Relaxed structures from a DFT study of interstitial Si at the C core of the basal 90° Shockley partial in SiC (P63mc)

They can include metastable forms and reference structures, such as a clean host or a free molecule. Learned potentials proposed many of the starting structures, and made any amorphous part.

The defect in the dipole's cell (C448Si449, charge +1, net moment 1 μB), relaxed in r2SCAN:
897
Lattice="19.5527 -20.1928 -1.5565 17.7566 20.1928 1.5522 0 0 12.3107" pbc="T T T"
Si 9.009 -2.414 -0.177
C 17.566 -17.967 -0.021
Si 19.352 -17.341 -0.018
C 19.446 -15.449 -0.016
Si 15.933 -14.797 -0.015
Si 21.231 -14.819 -0.016
C 15.969 -12.908 -0.013
C 21.28 -12.918 -0.015
Si 14.205 -12.279 -0.013
Si 19.508 -12.287 -0.014
Si 24.844 -12.302 -0.017
C 14.209 -10.407 -0.012
C 19.523 -10.396 -0.012
C 24.865 -10.395 -0.012
Si 12.434 -9.798 -0.013
Si 17.746 -9.769 -0.011
Si 23.083 -9.752 -0.011
Si 28.432 -9.763 -0.013
C 12.424 -7.926 -0.018
C 17.73 -7.877 -0.008
C 23.08 -7.844 -0.008
C 28.443 -7.835 -0.007
Si 8.887 -7.34 -0.027
Si 14.187 -7.299 -0.012
Si 19.498 -7.243 -0.008
Si 24.862 -7.197 -0.007
Si 30.235 -7.21 -0.016
C 8.897 -5.478 -0.048
C 14.158 -5.425 -0.01
C 19.45 -5.354 -0.005
C 24.835 -5.286 -0.002
C 30.261 -5.293 -0.022
Si 10.669 -4.907 -0.013
Si 5.406 -4.794 -0.026
Si 15.903 -4.762 -0.005
Si 21.214 -4.707 -0.007
Si 32.08 -4.693 -0.014
Si 26.623 -4.619 0.032
C 10.691 -3.076 0.003
C 5.478 -2.903 -0.03
C 15.82 -2.872 0
C 21.103 -2.812 -0.009
C 32.16 -2.787 -0.021
Si 14.049 -2.28 -0.001
Si 3.755 -2.232 -0.02
Si 19.289 -2.2 -0.002
Si 24.65 -2.115 0.013
Si 30.372 -2.11 -0.031
C 13.89 -0.388 0.007
C 3.891 -0.333 -0.019
C 19.078 -0.315 0.001
C 35.988 -0.306 -0.016
Si 12.135 0.196 0.019
C 26.569 -2.685 0.091
Si 27.17 0.54 0.37
Si 9.787 -0.065 1.182
C 8.092 -2.929 1.402
Si 25.082 0.538 1.405
C 20.211 -17.979 1.526
Si 22.012 -17.355 1.53
C 22.107 -15.461 1.525
C 16.799 -15.434 1.522
Si 18.575 -14.808 1.522
Si 23.902 -14.837 1.525
C 13.324 -12.884 1.527
C 18.621 -12.913 1.524
C 23.947 -12.93 1.525
Si 16.854 -12.284 1.525
Si 22.171 -12.289 1.525
C 11.551 -10.41 1.527
C 16.863 -10.402 1.527
C 22.191 -10.391 1.527
C 27.539 -10.41 1.527
Si 9.775 -9.804 1.525
Si 15.089 -9.784 1.528
Si 20.409 -9.761 1.528
Si 25.76 -9.751 1.527
C 9.773 -7.936 1.514
C 15.074 -7.902 1.529
C 20.397 -7.863 1.531
C 25.765 -7.832 1.531
Si 11.546 -7.341 1.527
Si 16.836 -7.264 1.532
Si 22.173 -7.224 1.531
Si 27.551 -7.189 1.536
C 11.541 -5.483 1.53
C 6.269 -5.422 1.511
C 16.791 -5.379 1.536
C 22.128 -5.331 1.533
C 27.56 -5.27 1.547
Si 8.039 -4.83 1.472
Si 13.286 -4.823 1.533
Si 18.545 -4.731 1.535
Si 23.9 -4.675 1.535
Si 29.386 -4.658 1.532
C 2.879 -2.86 1.528
C 13.252 -2.942 1.543
C 18.438 -2.838 1.538
C 23.786 -2.781 1.537
C 29.455 -2.761 1.531
Si 11.504 -2.401 1.534
Si 6.36 -2.286 1.492
Si 16.643 -2.226 1.547
Si 21.953 -2.174 1.535
Si 33.111 -2.176 1.522
C 6.33 -0.396 1.521
C 1.301 -0.315 1.539
C 21.705 -0.292 1.533
C 33.348 -0.283 1.495
Si 3.086 0.308 1.538
Si 19.91 0.328 1.545
Si 35.144 0.334 1.516
Si 29.921 0.393 1.522
C 8.781 2.073 1.458
C 3.314 2.197 1.537
C 19.73 2.221 1.546
Si 10.74 2.692 1.543
Si 5.118 2.831 1.526
Si 21.473 2.868 1.542
Si 31.85 2.893 1.54
C 10.646 4.602 1.543
C 5.226 4.717 1.533
C 16.066 4.705 1.547
C 21.397 4.753 1.547
C 31.916 4.778 1.54
Si 7.032 5.322 1.52
Si 12.454 5.286 1.548
Si 17.839 5.354 1.546
Si 28.423 5.459 1.547
C 7.069 7.234 1.534
C 12.43 7.201 1.546
C 17.797 7.249 1.545
C 23.119 7.29 1.548
C 28.424 7.324 1.542
Si 10.648 7.846 1.543
Si 16.011 7.865 1.545
Si 21.343 7.893 1.545
Si 26.65 7.92 1.548
C 10.656 9.763 1.544
C 16.006 9.76 1.545
C 21.331 9.773 1.543
C 26.645 9.783 1.54
Si 14.229 10.396 1.545
Si 19.56 10.4 1.543
Si 24.87 10.393 1.541
C 14.251 12.302 1.546
C 19.575 12.292 1.542
C 24.871 12.266 1.535
Si 16.04 12.926 1.544
Si 21.35 12.907 1.538
C 16.094 14.821 1.544
C 21.39 14.792 1.536
Si 17.888 15.449 1.542
C 17.995 17.347 1.543
Si 16.244 17.992 1.543
Si 27.663 -2.094 1.607
C 11.456 -0.511 1.558
C 16.427 -0.34 1.565
Si 14.615 0.267 1.593
C 14.386 2.16 1.56
C 30.077 2.287 1.556
C 24.91 2.39 1.552
Si 16.162 2.815 1.552
Si 26.66 2.994 1.601
C 26.662 4.85 1.573
Si 23.148 5.409 1.552
C 28.153 -0.24 1.737
Si 7.76 0.536 2.005
C 8.973 -0.543 2.773
Si 8.891 -7.329 3.045
C 8.898 -5.459 3.022
Si 8.935 -2.376 2.961
Si 24.691 -2.118 3.045
C 30.813 -0.251 3.012
C 24.417 -0.235 3.002
Si 32.553 0.359 3.047
C 17.561 -17.965 3.06
Si 19.347 -17.338 3.062
C 19.442 -15.446 3.062
Si 15.943 -14.783 3.062
Si 21.227 -14.816 3.062
C 15.975 -12.899 3.065
C 21.277 -12.917 3.063
Si 14.207 -12.281 3.067
Si 19.506 -12.286 3.064
Si 24.845 -12.299 3.063
C 14.21 -10.409 3.068
C 19.522 -10.396 3.067
C 24.865 -10.393 3.066
Si 12.437 -9.802 3.066
Si 17.744 -9.77 3.068
Si 23.083 -9.751 3.067
Si 28.433 -9.76 3.068
C 12.43 -7.935 3.064
C 17.728 -7.878 3.071
C 23.08 -7.843 3.069
C 28.443 -7.833 3.075
Si 14.188 -7.299 3.07
Si 19.497 -7.244 3.071
Si 24.862 -7.198 3.07
Si 30.236 -7.209 3.076
C 14.158 -5.424 3.075
C 19.448 -5.355 3.074
C 24.838 -5.289 3.07
C 30.264 -5.293 3.083
Si 10.662 -4.866 3.059
Si 5.419 -4.785 3.056
Si 15.899 -4.758 3.077
Si 21.212 -4.708 3.073
Si 32.087 -4.701 3.072
Si 26.627 -4.621 3.076
C 10.665 -2.995 3.067
C 5.509 -2.889 3.052
C 15.807 -2.864 3.087
C 21.096 -2.816 3.074
C 32.179 -2.806 3.074
C 26.577 -2.689 3.079
Si 14.026 -2.268 3.101
Si 3.768 -2.243 3.071
Si 19.284 -2.202 3.079
Si 30.41 -2.114 3.067
C 3.889 -0.345 3.107
C 19.065 -0.317 3.078
C 35.98 -0.303 3.069
Si 0.473 0.323 3.086
Si 17.271 0.306 3.095
Si 22.564 0.362 3.051
C 11.645 2.076 3.105
C 5.996 2.18 3.063
C 17.076 2.199 3.088
C 22.357 2.249 3.083
C 32.702 2.253 3.072
C 27.522 2.378 3.147
Si 7.869 2.802 3.083
Si 13.456 2.763 3.098
Si 18.831 2.843 3.083
Si 24.072 2.934 3.102
Si 34.473 2.87 3.07
Si 29.272 2.999 3.09
C 7.929 4.684 3.062
C 13.367 4.661 3.088
C 18.742 4.731 3.083
C 24.03 4.806 3.101
C 29.296 4.851 3.081
Si 9.749 5.277 3.086
Si 15.155 5.326 3.086
Si 20.502 5.377 3.084
Si 25.782 5.449 3.107
Si 31.066 5.435 3.079
C 9.754 7.201 3.081
C 15.117 7.23 3.084
C 20.463 7.267 3.083
C 25.769 7.317 3.091
Si 13.329 7.85 3.085
Si 7.973 7.866 3.077
Si 18.683 7.88 3.083
Si 23.995 7.911 3.086
Si 29.309 7.918 3.082
C 13.329 9.757 3.083
C 18.673 9.768 3.082
C 23.986 9.781 3.08
Si 11.552 10.413 3.083
Si 16.899 10.398 3.082
Si 22.215 10.402 3.08
C 11.569 12.337 3.085
C 16.92 12.296 3.082
C 22.225 12.287 3.077
Si 13.366 12.946 3.083
Si 18.701 12.921 3.081
Si 23.999 12.889 3.072
C 13.411 14.846 3.083
C 18.753 14.811 3.081
Si 20.536 15.435 3.077
Si 15.219 15.464 3.083
C 15.322 17.363 3.082
Si 18.893 17.98 3.084
C 13.755 -0.384 3.162
Si 11.878 0.177 3.227
Si 5.634 0.274 3.159
Si 27.872 0.566 3.441
Si 8.462 0.242 4.396
C 8.098 -2.985 4.513
Si 29.963 0.54 4.468
C 20.21 -17.975 4.599
Si 22.01 -17.349 4.606
C 22.104 -15.456 4.6
C 16.796 -15.435 4.601
Si 18.572 -14.807 4.601
Si 23.901 -14.833 4.602
C 13.321 -12.891 4.606
C 18.619 -12.912 4.603
C 23.945 -12.928 4.601
Si 16.854 -12.283 4.605
Si 22.17 -12.287 4.602
C 11.551 -10.411 4.605
C 16.863 -10.401 4.607
C 22.191 -10.39 4.605
C 27.539 -10.407 4.605
Si 9.776 -9.806 4.599
Si 15.089 -9.782 4.607
Si 20.409 -9.759 4.606
Si 25.76 -9.749 4.605
C 9.772 -7.939 4.585
C 15.073 -7.9 4.61
C 20.399 -7.86 4.609
C 25.764 -7.829 4.609
Si 11.543 -7.337 4.598
Si 16.835 -7.263 4.611
Si 22.175 -7.221 4.609
Si 27.547 -7.178 4.614
C 11.531 -5.477 4.598
C 6.271 -5.437 4.589
C 16.79 -5.378 4.616
C 22.135 -5.325 4.61
C 27.538 -5.246 4.626
Si 8.042 -4.855 4.564
Si 13.273 -4.815 4.614
Si 18.543 -4.73 4.614
Si 23.912 -4.668 4.608
Si 29.341 -4.607 4.608
C 2.888 -2.861 4.613
C 13.22 -2.933 4.629
C 18.434 -2.837 4.619
C 23.82 -2.765 4.6
C 29.337 -2.634 4.603
Si 6.408 -2.276 4.588
Si 16.641 -2.224 4.627
Si 21.964 -2.172 4.605
Si 33.121 -2.177 4.604
C 6.636 -0.374 4.622
C 1.327 -0.315 4.637
C 16.436 -0.337 4.635
C 21.706 -0.292 4.582
C 33.348 -0.285 4.602
Si 19.908 0.328 4.606
Si 35.141 0.336 4.611
Si 25.123 0.389 4.601
C 8.801 2.118 4.554
C 3.338 2.196 4.631
C 14.4 2.169 4.633
C 19.725 2.221 4.62
C 24.957 2.288 4.633
C 30.134 2.39 4.619
Si 10.689 2.69 4.628
Si 5.157 2.811 4.644
Si 16.168 2.821 4.627
Si 21.466 2.869 4.619
Si 31.883 2.936 4.613
C 10.655 4.617 4.623
C 5.239 4.706 4.625
C 16.071 4.709 4.624
C 21.394 4.755 4.622
C 26.66 4.837 4.648
C 31.935 4.808 4.615
Si 7.042 5.325 4.621
Si 12.453 5.292 4.626
Si 17.842 5.356 4.622
Si 23.141 5.422 4.627
Si 28.423 5.449 4.63
C 7.071 7.237 4.618
C 12.434 7.208 4.624
C 17.798 7.251 4.622
C 23.115 7.298 4.624
C 28.424 7.318 4.623
Si 10.652 7.852 4.621
Si 16.013 7.867 4.622
Si 21.341 7.897 4.622
Si 26.651 7.919 4.626
C 10.657 9.767 4.622
C 16.007 9.762 4.621
C 21.33 9.776 4.619
C 26.645 9.781 4.616
Si 14.229 10.399 4.621
Si 19.56 10.402 4.62
Si 24.872 10.395 4.616
C 14.251 12.306 4.622
C 19.577 12.295 4.619
C 24.874 12.271 4.609
Si 16.04 12.928 4.621
Si 21.353 12.911 4.616
C 16.094 14.823 4.621
C 21.398 14.799 4.614
Si 17.889 15.451 4.621
C 17.996 17.35 4.625
Si 16.242 17.993 4.623
Si 11.456 -2.394 4.652
Si 27.383 -2.064 4.673
Si 3.13 0.306 4.668
Si 14.633 0.276 4.66
Si 26.667 2.976 4.675
C 26.896 -0.232 4.8
C 11.067 -0.564 4.883
C 9.524 -0.55 5.637
Si 9.002 -2.384 6.009
C 17.561 -17.965 6.132
Si 19.346 -17.336 6.135
C 19.441 -15.445 6.138
Si 15.932 -14.796 6.14
Si 21.225 -14.813 6.137
C 15.968 -12.907 6.142
C 21.277 -12.914 6.14
Si 14.204 -12.279 6.143
Si 19.506 -12.285 6.141
Si 24.847 -12.3 6.138
C 14.208 -10.407 6.144
C 19.522 -10.395 6.144
C 24.865 -10.393 6.143
Si 12.434 -9.797 6.145
Si 17.745 -9.768 6.145
Si 23.084 -9.751 6.144
Si 28.434 -9.76 6.144
C 12.423 -7.925 6.144
C 17.73 -7.877 6.148
C 23.081 -7.843 6.147
C 28.444 -7.833 6.149
Si 8.89 -7.352 6.123
Si 14.183 -7.293 6.149
Si 19.498 -7.242 6.148
Si 24.862 -7.196 6.148
Si 30.236 -7.209 6.14
C 8.902 -5.501 6.099
C 30.261 -5.292 6.134
Si 10.662 -4.9 6.147
Si 5.418 -4.798 6.128
Si 21.214 -4.706 6.149
Si 32.08 -4.693 6.141
C 5.509 -2.905 6.12
C 21.102 -2.811 6.147
C 32.158 -2.788 6.134
Si 30.371 -2.11 6.124
C 24.24 -0.261 6.105
C 35.992 -0.305 6.143
C 30.632 -0.218 6.075
Si 22.499 0.353 6.131
Si 32.482 0.37 6.118
C 32.687 2.255 6.15
Si 7.947 2.741 6.133
C 7.949 4.656 6.146
Si 23.998 12.882 6.149
C 14.15 -5.416 6.156
C 19.45 -5.353 6.151
C 24.836 -5.286 6.153
Si 15.894 -4.756 6.155
Si 26.624 -4.618 6.187
C 10.675 -3.07 6.167
C 15.8 -2.864 6.165
C 26.569 -2.685 6.246
Si 14.02 -2.264 6.173
Si 3.796 -2.233 6.15
Si 19.287 -2.199 6.154
Si 24.651 -2.115 6.168
C 13.815 -0.375 6.198
C 4.058 -0.338 6.199
C 19.076 -0.313 6.157
Si 0.472 0.325 6.16
Si 5.943 0.253 6.242
Si 17.267 0.309 6.173
C 11.694 2.111 6.163
C 6.089 2.152 6.176
C 17.074 2.201 6.168
C 22.348 2.249 6.153
C 27.511 2.356 6.226
Si 13.473 2.788 6.166
Si 18.832 2.842 6.162
Si 24.066 2.938 6.155
Si 29.264 2.948 6.173
Si 34.466 2.868 6.151
C 13.382 4.681 6.164
C 18.742 4.73 6.162
C 24.027 4.808 6.159
C 29.29 4.821 6.167
Si 9.756 5.285 6.159
Si 15.162 5.335 6.162
Si 20.503 5.377 6.162
Si 25.782 5.447 6.18
Si 31.059 5.424 6.157
C 9.755 7.209 6.159
C 15.123 7.236 6.161
C 20.464 7.267 6.161
C 25.769 7.315 6.167
Si 7.975 7.871 6.158
Si 13.335 7.856 6.161
Si 18.684 7.88 6.16
Si 23.995 7.91 6.162
Si 29.309 7.919 6.16
C 13.333 9.76 6.16
C 18.674 9.768 6.159
C 23.986 9.78 6.156
Si 11.555 10.411 6.162
Si 16.899 10.398 6.16
Si 22.215 10.4 6.157
C 11.575 12.327 6.164
C 16.92 12.297 6.16
C 22.224 12.283 6.154
Si 13.369 12.944 6.163
Si 18.702 12.921 6.158
C 13.417 14.843 6.165
C 18.755 14.811 6.158
Si 20.54 15.435 6.158
Si 15.222 15.463 6.162
C 15.328 17.361 6.163
Si 18.902 17.98 6.167
Si 12.022 0.216 6.258
Si 27.169 0.54 6.526
Si 9.444 0.205 7.426
C 8.084 -3.026 7.536
Si 8.039 -4.877 7.62
C 33.343 -0.283 7.648
Si 25.082 0.539 7.56
C 8.968 2.096 7.604
C 20.206 -17.976 7.67
Si 22.007 -17.349 7.668
C 22.102 -15.455 7.673
C 16.798 -15.433 7.678
Si 18.573 -14.806 7.677
Si 23.899 -14.834 7.668
C 13.324 -12.885 7.682
C 18.62 -12.912 7.68
C 23.945 -12.928 7.675
Si 16.854 -12.283 7.68
Si 22.17 -12.288 7.679
C 11.55 -10.412 7.684
C 16.863 -10.401 7.682
C 22.191 -10.39 7.682
C 27.539 -10.409 7.682
Si 9.775 -9.806 7.681
Si 15.088 -9.783 7.683
Si 20.409 -9.76 7.683
Si 25.761 -9.751 7.682
C 9.771 -7.94 7.67
C 15.074 -7.901 7.684
C 20.398 -7.862 7.686
C 25.765 -7.831 7.686
Si 11.54 -7.334 7.686
Si 16.835 -7.263 7.687
Si 22.173 -7.225 7.686
Si 27.551 -7.188 7.692
C 11.525 -5.473 7.694
C 6.263 -5.446 7.667
C 16.79 -5.377 7.691
C 22.129 -5.331 7.688
C 27.56 -5.27 7.703
Si 13.261 -4.799 7.692
Si 18.544 -4.729 7.69
Si 23.901 -4.675 7.69
Si 29.386 -4.658 7.687
C 2.889 -2.865 7.68
C 13.193 -2.907 7.709
C 18.435 -2.836 7.693
C 23.787 -2.781 7.692
C 29.454 -2.761 7.686
Si 6.385 -2.35 7.675
Si 11.424 -2.323 7.701
Si 16.638 -2.222 7.702
Si 21.954 -2.174 7.69
Si 33.108 -2.177 7.676
C 1.332 -0.314 7.688
C 16.42 -0.335 7.719
C 21.707 -0.291 7.687
Si 3.14 0.308 7.697
Si 14.604 0.279 7.747
Si 19.913 0.33 7.697
Si 35.136 0.336 7.667
Si 29.92 0.393 7.677
C 3.336 2.201 7.692
C 14.39 2.172 7.717
C 19.73 2.222 7.7
C 30.076 2.287 7.711
C 24.909 2.39 7.707
Si 5.162 2.807 7.691
Si 10.757 2.756 7.692
Si 16.163 2.82 7.708
Si 21.473 2.869 7.697
Si 31.849 2.893 7.695
C 5.236 4.706 7.69
C 10.687 4.656 7.699
C 16.069 4.71 7.703
C 21.397 4.754 7.701
C 31.915 4.778 7.695
C 26.663 4.85 7.728
Si 7.044 5.317 7.678
Si 12.47 5.313 7.703
Si 17.841 5.356 7.701
Si 23.148 5.409 7.707
Si 28.423 5.459 7.702
C 7.071 7.235 7.691
C 12.442 7.221 7.701
C 17.799 7.251 7.7
C 23.119 7.29 7.702
C 28.424 7.324 7.698
Si 10.654 7.852 7.7
Si 16.014 7.868 7.701
Si 21.343 7.893 7.699
Si 26.651 7.92 7.703
C 10.657 9.768 7.701
C 16.007 9.762 7.7
C 21.331 9.772 7.696
C 26.645 9.783 7.694
Si 14.229 10.398 7.701
Si 19.56 10.4 7.697
Si 24.87 10.391 7.694
C 14.252 12.304 7.702
C 19.576 12.292 7.696
C 24.871 12.262 7.687
Si 16.041 12.927 7.7
Si 21.352 12.906 7.694
C 16.095 14.821 7.7
C 21.398 14.791 7.691
Si 17.889 15.449 7.698
C 17.998 17.345 7.701
Si 16.247 17.992 7.7
Si 27.663 -2.093 7.762
C 11.197 -0.43 7.787
Si 26.66 2.994 7.756
C 6.763 -0.513 7.898
C 28.152 -0.24 7.892
C 8.295 -0.529 8.67
Si 8.824 -2.362 9.078
Si 7.926 2.72 9.144
C 17.56 -17.966 9.212
Si 19.346 -17.339 9.211
C 19.441 -15.447 9.215
Si 15.943 -14.784 9.219
Si 21.226 -14.816 9.214
C 15.975 -12.9 9.221
C 21.277 -12.916 9.217
Si 14.207 -12.281 9.222
Si 19.506 -12.286 9.219
Si 24.847 -12.304 9.214
C 14.209 -10.409 9.223
C 19.522 -10.396 9.222
C 24.866 -10.396 9.22
Si 12.436 -9.801 9.221
Si 17.745 -9.77 9.222
Si 23.084 -9.753 9.222
Si 28.433 -9.762 9.223
C 12.428 -7.933 9.219
C 17.73 -7.879 9.224
C 23.081 -7.844 9.224
C 28.443 -7.834 9.231
Si 8.888 -7.339 9.205
Si 14.186 -7.295 9.221
Si 19.498 -7.244 9.225
Si 24.863 -7.198 9.225
Si 30.236 -7.209 9.232
C 8.887 -5.476 9.184
C 14.153 -5.418 9.223
C 19.45 -5.355 9.228
C 24.838 -5.29 9.226
C 30.263 -5.293 9.239
Si 5.411 -4.81 9.214
Si 10.633 -4.844 9.212
Si 15.895 -4.755 9.229
Si 21.213 -4.709 9.227
Si 32.086 -4.701 9.227
Si 26.627 -4.621 9.232
C 5.497 -2.929 9.218
C 10.591 -2.949 9.226
C 15.799 -2.861 9.238
C 21.098 -2.816 9.227
C 32.178 -2.806 9.229
C 26.577 -2.689 9.234
Si 14.014 -2.259 9.247
Si 3.778 -2.243 9.219
Si 19.288 -2.201 9.231
Si 24.692 -2.118 9.201
Si 30.409 -2.114 9.223
C 3.956 -0.343 9.238
C 19.072 -0.316 9.228
C 30.812 -0.252 9.167
C 35.973 -0.303 9.212
C 24.418 -0.235 9.157
Si 0.463 0.324 9.218
Si 17.282 0.31 9.24
Si 22.564 0.362 9.206
Si 32.551 0.359 9.202
C 6.048 2.141 9.213
C 17.078 2.203 9.243
C 22.357 2.25 9.238
C 32.7 2.253 9.227
Si 18.833 2.846 9.238
Si 34.471 2.87 9.224
Si 29.272 2.999 9.246
C 7.944 4.641 9.196
C 13.377 4.675 9.245
C 18.743 4.732 9.239
C 29.296 4.851 9.236
Si 9.752 5.276 9.23
Si 15.159 5.333 9.243
Si 20.503 5.378 9.239
Si 31.066 5.434 9.235
C 9.753 7.202 9.238
C 15.121 7.235 9.24
C 20.464 7.267 9.238
C 25.77 7.317 9.246
Si 7.974 7.867 9.231
Si 13.332 7.855 9.242
Si 18.684 7.88 9.238
Si 23.995 7.91 9.241
Si 29.309 7.917 9.238
C 13.331 9.761 9.241
C 18.673 9.767 9.237
C 23.986 9.778 9.235
Si 11.553 10.414 9.24
Si 16.899 10.398 9.238
Si 22.213 10.396 9.235
C 11.569 12.337 9.242
C 16.92 12.296 9.238
C 22.221 12.278 9.232
Si 13.366 12.946 9.239
Si 18.701 12.919 9.236
Si 23.994 12.875 9.227
C 13.41 14.846 9.238
C 18.755 14.809 9.235
Si 20.54 15.431 9.231
Si 15.218 15.463 9.237
C 15.319 17.362 9.235
Si 18.905 17.98 9.236
C 13.744 -0.374 9.304
Si 5.755 0.249 9.269
C 11.668 2.109 9.264
C 27.522 2.378 9.302
Si 13.462 2.778 9.257
Si 24.072 2.934 9.257
C 24.03 4.806 9.256
Si 25.782 5.449 9.262
Si 11.874 0.21 9.357
Si 27.872 0.565 9.597
Si 8.329 0.212 10.495
Si 29.964 0.54 10.625
C 20.207 -17.979 10.749
Si 22.004 -17.352 10.746
Si 23.898 -14.832 10.745
C 9.77 -7.936 10.747
Si 11.54 -7.333 10.748
C 11.526 -5.468 10.742
Si 8.026 -4.862 10.717
C 8.061 -2.993 10.669
C 21.707 -0.292 10.737
C 8.771 2.075 10.693
Si 5.145 2.815 10.745
Si 7.042 5.305 10.744
C 22.104 -15.459 10.751
C 16.798 -15.436 10.757
Si 18.575 -14.809 10.757
C 13.321 -12.891 10.761
C 18.621 -12.914 10.759
C 23.945 -12.929 10.752
Si 16.855 -12.284 10.76
Si 22.17 -12.289 10.756
C 11.55 -10.411 10.76
C 16.863 -10.402 10.762
C 22.191 -10.391 10.76
C 27.538 -10.413 10.758
Si 9.775 -9.804 10.757
Si 15.089 -9.783 10.76
Si 20.41 -9.76 10.761
Si 25.76 -9.752 10.76
C 15.075 -7.901 10.76
C 20.4 -7.861 10.764
C 25.764 -7.831 10.764
Si 16.836 -7.264 10.763
Si 22.176 -7.222 10.764
Si 27.547 -7.18 10.77
C 6.261 -5.448 10.751
C 16.792 -5.38 10.765
C 22.135 -5.325 10.765
C 27.538 -5.247 10.781
Si 13.274 -4.817 10.763
Si 18.546 -4.731 10.767
Si 23.912 -4.668 10.763
Si 29.34 -4.607 10.764
C 2.875 -2.866 10.753
C 13.219 -2.938 10.774
C 18.44 -2.838 10.769
C 23.82 -2.766 10.755
C 29.337 -2.634 10.759
Si 11.457 -2.396 10.784
Si 6.367 -2.288 10.757
Si 16.649 -2.225 10.772
Si 21.965 -2.172 10.76
Si 33.121 -2.177 10.758
Si 27.383 -2.064 10.829
C 6.558 -0.388 10.83
C 1.296 -0.315 10.756
C 16.456 -0.337 10.775
C 33.348 -0.285 10.756
Si 3.082 0.31 10.755
Si 14.665 0.279 10.784
Si 19.91 0.328 10.76
Si 35.14 0.335 10.761
Si 25.122 0.389 10.756
C 3.322 2.201 10.759
C 14.405 2.17 10.789
C 19.725 2.221 10.776
C 24.957 2.287 10.789
C 30.135 2.39 10.775
Si 10.677 2.672 10.77
Si 16.172 2.823 10.784
Si 21.467 2.868 10.775
Si 31.884 2.935 10.769
Si 26.667 2.975 10.83
C 10.646 4.604 10.778
C 5.231 4.708 10.759
C 16.072 4.711 10.781
C 21.394 4.755 10.778
C 26.66 4.837 10.804
C 31.935 4.807 10.771
Si 12.448 5.286 10.778
Si 17.843 5.357 10.779
Si 23.141 5.422 10.783
Si 28.423 5.448 10.785
C 7.072 7.225 10.765
C 12.431 7.204 10.778
C 17.799 7.252 10.778
C 23.115 7.297 10.78
C 28.424 7.317 10.778
Si 10.649 7.847 10.777
Si 16.013 7.867 10.778
Si 21.341 7.895 10.778
Si 26.651 7.918 10.782
C 10.656 9.764 10.779
C 16.007 9.761 10.778
C 21.329 9.773 10.775
C 26.645 9.781 10.774
Si 14.229 10.398 10.779
Si 19.558 10.399 10.776
Si 24.87 10.391 10.773
C 14.251 12.305 10.778
C 19.573 12.29 10.775
C 24.871 12.264 10.767
Si 16.04 12.927 10.776
Si 21.348 12.902 10.771
C 16.093 14.821 10.775
C 21.391 14.785 10.769
Si 17.887 15.449 10.772
C 17.993 17.347 10.77
Si 16.24 17.992 10.772
C 11.095 -0.565 10.984
C 26.895 -0.233 10.955
C 9.574 -0.576 11.656
C 30.635 -0.218 12.231
Si 7.859 2.742 12.224
C 24.24 -0.261 12.261
Si 0.465 0.323 12.303
Si 5.661 0.293 12.283
Si 17.271 0.306 12.326
Si 22.499 0.353 12.287
Si 32.486 0.369 12.275
C 11.677 2.077 12.316
C 6.004 2.17 12.3
C 17.075 2.199 12.324
C 22.348 2.248 12.309
C 32.69 2.254 12.306
Si 13.473 2.782 12.323
Si 18.833 2.841 12.318
Si 24.066 2.938 12.311
Si 29.264 2.947 12.329
Si 34.469 2.866 12.307
C 7.928 4.644 12.291
C 13.373 4.67 12.319
C 18.742 4.729 12.318
C 24.027 4.808 12.315
C 29.29 4.821 12.323
Si 9.739 5.265 12.306
Si 15.159 5.331 12.318
Si 20.503 5.376 12.318
Si 25.781 5.447 12.336
Si 31.059 5.424 12.313
C 9.751 7.194 12.316
C 15.119 7.231 12.317
C 20.464 7.266 12.317
C 25.769 7.315 12.323
Si 13.329 7.847 12.316
Si 7.972 7.863 12.308
Si 18.683 7.879 12.317
Si 23.995 7.91 12.319
Si 29.309 7.919 12.315
C 13.331 9.754 12.317
C 18.673 9.767 12.316
C 23.986 9.779 12.313
Si 11.554 10.408 12.317
Si 16.898 10.397 12.316
Si 22.213 10.397 12.313
C 11.575 12.325 12.319
C 16.919 12.295 12.316
C 22.221 12.279 12.311
Si 13.369 12.943 12.319
Si 18.699 12.919 12.313
Si 23.994 12.875 12.307
C 13.416 14.843 12.32
C 18.751 14.809 12.312
Si 20.533 15.431 12.307
Si 15.222 15.462 12.316
C 15.328 17.361 12.315
Si 18.891 17.979 12.309
C 27.512 2.357 12.382
